Relaxed surfaces of Au2PdO4 (Fddd)

Miller indices refer to the conventional cell with roughly a = 6.7 Å, b = 9.7 Å, c = 11.5 Å. A slab's termination, or an adsorbate's site, needn't be the most stable one. Unless it was free, the lattice is the bulk crystal's, which may come from another functional.

A (113) slab (16 Au, 32 O and 8 Pd atoms), relaxed in r2SCAN:
56
Lattice="5.8591 0 0 0.3217 10.0882 0 0 0 26.5118" pbc="T T F"
O 4.297 1.685 7.176
Au 2.565 1.005 7.673
O 1.664 5.681 7.789
O 4.566 5.741 7.822
O 0.654 0.233 8.054
Pd 4.131 7.594 8.328
Au 0.185 4.625 8.578
Au 3.101 4.575 8.557
Pd 5.263 1.664 8.824
O 3.39 9.348 8.797
Au 1.536 8.766 9.174
O 1.625 3.437 9.326
O 4.582 3.479 9.397
O 5.576 8.072 9.699
O 2.242 7.233 10.325
O 2.594 1.43 10.875
O 5.546 1.396 10.853
Au 0.414 6.552 10.852
Pd 2.182 3.377 11.296
O 4.427 5.813 11.319
Au 1.124 0.32 11.717
Au 4.054 0.299 11.66
O 1.133 5.012 11.953
Pd 3.332 7.382 12.049
Au 5.157 4.286 12.418
O 2.908 9.305 12.543
O 5.819 9.254 12.47
O 3.326 3.609 12.976
O 5.904 2.774 13.535
O 0.784 7.166 13.968
O 3.731 7.217 14.041
Au 4.072 2.097 14.094
Pd 0.36 9.089 14.463
O 2.237 1.371 14.559
Au 2.246 6.063 14.795
Au 5.175 6.084 14.852
O 4.802 0.57 15.192
Pd 1.188 3.006 15.216
O 0.776 4.953 15.637
O 3.683 4.987 15.659
Au 3.277 9.919 15.66
O 1.45 9.239 16.187
O 3.975 8.4 16.813
O 4.647 2.904 17.115
O 1.745 2.946 17.186
Au 2.156 7.705 17.337
Pd 3.966 4.719 17.688
O 0.301 7.124 17.715
Au 3.185 1.758 17.934
Au 0.269 1.808 17.955
Pd 5.42 8.877 18.184
O 2.716 6.15 18.457
O 4.663 0.642 18.69
O 1.706 0.702 18.723
Au 0.805 5.378 18.839
O 4.932 4.698 19.336

A (001) slab (8 Au, 16 O and 4 Pd atoms), relaxed in r2SCAN:
28
Lattice="5.8591 0 0 -2.1675 5.4435 0 0 0 26.1998" pbc="T T F"
O 4.384 0.291 7.319
O 0.392 2.43 7.319
Au 1.304 4.083 7.315
Pd -0.542 1.361 8.626
O 4.225 0.538 10.144
Au 2.388 1.361 10.127
O 0.55 2.184 10.144
O 3.145 3.221 10.121
O -0.537 4.944 10.121
Au 1.304 4.083 10.186
Pd -1.626 4.083 11.618
Au -0.542 1.361 13.064
Au 2.388 1.361 13.136
O 0.911 2.754 13.076
O 3.841 2.754 13.123
O -1.233 5.411 13.123
O 1.697 5.411 13.076
Pd 1.304 4.083 14.582
Au -1.626 4.083 16.014
O 1.296 0.538 16.056
Au -0.542 1.361 16.073
O 3.48 2.184 16.056
O 0.215 3.221 16.079
O 2.393 4.944 16.079
Pd 2.388 1.361 17.573
O 1.454 0.291 18.881
O 3.321 2.43 18.881
Au -1.626 4.083 18.885

A (012) slab (20 Au, 40 O and 10 Pd atoms), relaxed in r2SCAN with the first 25 atoms held:
70
Lattice="6.5772 0 0 -3.2886 11.3649 0 0 0 27.397" pbc="T T F"
O 5.43 3.777 11.409
O 2.791 9.435 11.37
O 1.147 2.401 12.196
O 0.497 8.107 12.235
Au 5.755 2.036 12.404
Pd -2.466 10.578 12.435
Au 2.466 7.755 12.465
O 3.786 1.684 12.634
O 4.436 7.39 12.673
O 6.08 0.356 13.499
O 2.141 6.014 13.46
Au 4.111 0.003 13.729
Pd 2.466 2.826 13.699
Au 4.111 5.649 13.668
O -0.497 5.297 13.898
O -1.147 11.003 13.937
O 1.147 9.627 14.724
O 3.786 3.969 14.763
Au -0.822 9.263 14.932
Au -0.822 3.617 14.993
Pd 0.822 6.44 14.962
O 1.147 3.252 15.201
O 3.786 8.91 15.162
O 5.43 1.876 15.988
O -0.497 7.582 16.027
O 1.402 10.603 7.245
Au -0.463 10.358 7.494
O -2.5 10.043 7.682
O -0.406 8.599 8.358
O 5.157 2.723 8.578
Au -2.308 8.279 8.656
Pd 2.563 11.045 8.677
Au 0.467 2.54 8.82
O 2.365 7.866 8.899
O 2.507 2.253 8.964
O 4.51 6.501 9.633
Au 2.553 6.211 9.916
Au 2.396 0.506 9.965
O 0.414 0.656 9.954
Pd 3.999 3.286 9.951
O 4.393 0.13 10.104
O 0.577 5.857 10.119
O 2.787 4.496 11.005
O -1.139 10.105 10.951
Pd -0.79 6.985 11.137
Au 0.823 9.783 11.142
Au 0.828 4.163 11.198
Au 0.829 1.529 16.22
Au 4.103 7.223 16.234
Pd 2.532 10.009 16.296
O 2.806 1.286 16.395
O 2.139 6.917 16.479
O 4.396 5.532 17.295
O -2.636 11.137 17.283
Au -0.618 10.899 17.372
Pd 4.042 2.402 17.504
Au 2.404 5.18 17.536
O 0.421 4.968 17.655
O 1.316 10.627 17.806
O -0.813 9.066 18.064
O 2.548 3.424 18.516
Au 0.497 3.109 18.669
Pd -0.794 6.145 18.701
O 5.202 2.884 18.916
Au 0.925 8.941 19.026
Pd -2.448 9.049 19.13
Au 2.56 6.733 19.813
O -2.055 7.168 19.789
O 0.565 7.073 19.868
O 2.522 8.984 20.184

A (111) slab (12 Au, 24 O and 6 Pd atoms), relaxed in r2SCAN:
42
Lattice="5.8591 0 0 -1.8458 6.52 0 0 0 29.09" pbc="T T F"
O 2.952 4.481 7.384
O 2.834 1.774 7.693
Au 1.149 4.528 8.005
Au 1.085 1.884 8.434
Pd 3.917 3.18 8.362
O -0.659 4.712 8.798
O 5.075 1.741 9.128
O 1.365 0.739 10.123
Pd 0.3 5.487 10.389
Au 5.329 0.494 10.73
O 0.632 3.589 10.963
O 3.522 3.653 11.006
O 3.485 0.073 11.536
Au -0.872 3.078 12.211
Au 2.076 3.051 12.21
O 4.111 6.112 12.446
Au 2.284 5.826 13.281
O 0.59 2.462 13.45
O 3.534 2.491 13.464
Pd 1.166 0.581 13.871
O 0.446 5.418 14.047
O 2.924 5.052 15.043
Pd 4.05 3.37 15.219
O 1.682 1.46 15.626
O 4.626 1.488 15.64
Au 1.086 4.644 15.809
O -0.741 4.358 16.644
Au 0.228 0.873 16.879
Au 3.139 0.899 16.88
O 1.731 3.878 17.554
O 1.693 0.297 18.084
O 4.584 0.361 18.127
Au -0.113 3.457 18.36
Pd 3.07 4.984 18.701
O 3.851 3.211 18.967
O 0.141 2.21 19.962
O 4.029 5.758 20.292
Pd 1.299 0.771 20.728
Au 4.131 2.066 20.656
Au 2.221 5.943 21.085
O 2.382 2.176 21.397
O 0.418 5.99 21.706

A (001) slab (16 Au, 32 O and 8 Pd atoms), relaxed in r2SCAN:
56
Lattice="5.8591 0 0 -1.5241 10.8869 0 0 0 26.1998" pbc="T T F"
Au 1.465 0 7.156
Au 4.394 0 7.246
O 0.012 1.345 7.19
O 2.924 1.364 7.203
O 1.393 9.542 7.19
O 4.341 9.523 7.203
Pd 2.298 2.445 8.72
Pd -0.893 8.442 8.72
O 4.711 4.591 10.009
Au 0.703 5.443 10.034
O 2.553 6.296 10.009
Au 5.444 2.73 10.123
O 1.407 3.549 10.143
O -0.002 7.338 10.143
Au 1.82 8.157 10.123
Au 4.394 0 10.227
O 0.37 0.869 10.203
O 3.629 1.886 10.171
O 3.635 9 10.171
O 1.036 10.018 10.203
Pd 3.632 5.443 11.524
Pd 1.465 0 11.694
O 4.019 1.359 13.022
O 3.245 9.528 13.022
Au -0.364 2.754 13.138
Au 2.566 2.754 13.062
O 1.113 4.144 13.142
O 4.043 4.144 13.058
O 0.292 6.743 13.142
O 3.222 6.743 13.058
Au 1.769 8.133 13.138
Au 4.699 8.133 13.062
O 1.09 1.359 13.178
O 0.316 9.528 13.178
Pd 4.394 0 14.505
Pd 0.703 5.443 14.676
Au 1.465 0 15.973
O 3.299 0.869 15.997
O 0.7 1.886 16.029
O 0.706 9 16.029
O 3.965 10.018 15.997
Au 2.515 2.73 16.077
O 4.337 3.549 16.057
O 2.928 7.338 16.057
Au -1.109 8.157 16.077
O 1.782 4.591 16.191
Au 3.632 5.443 16.166
O -0.376 6.296 16.191
Pd 5.228 2.445 17.48
Pd 2.037 8.442 17.48
Au 1.465 0 18.954
Au 4.394 0 19.044
O 2.942 1.345 19.009
O -0.006 1.364 18.997
O 1.411 9.523 18.997
O 4.323 9.542 19.009
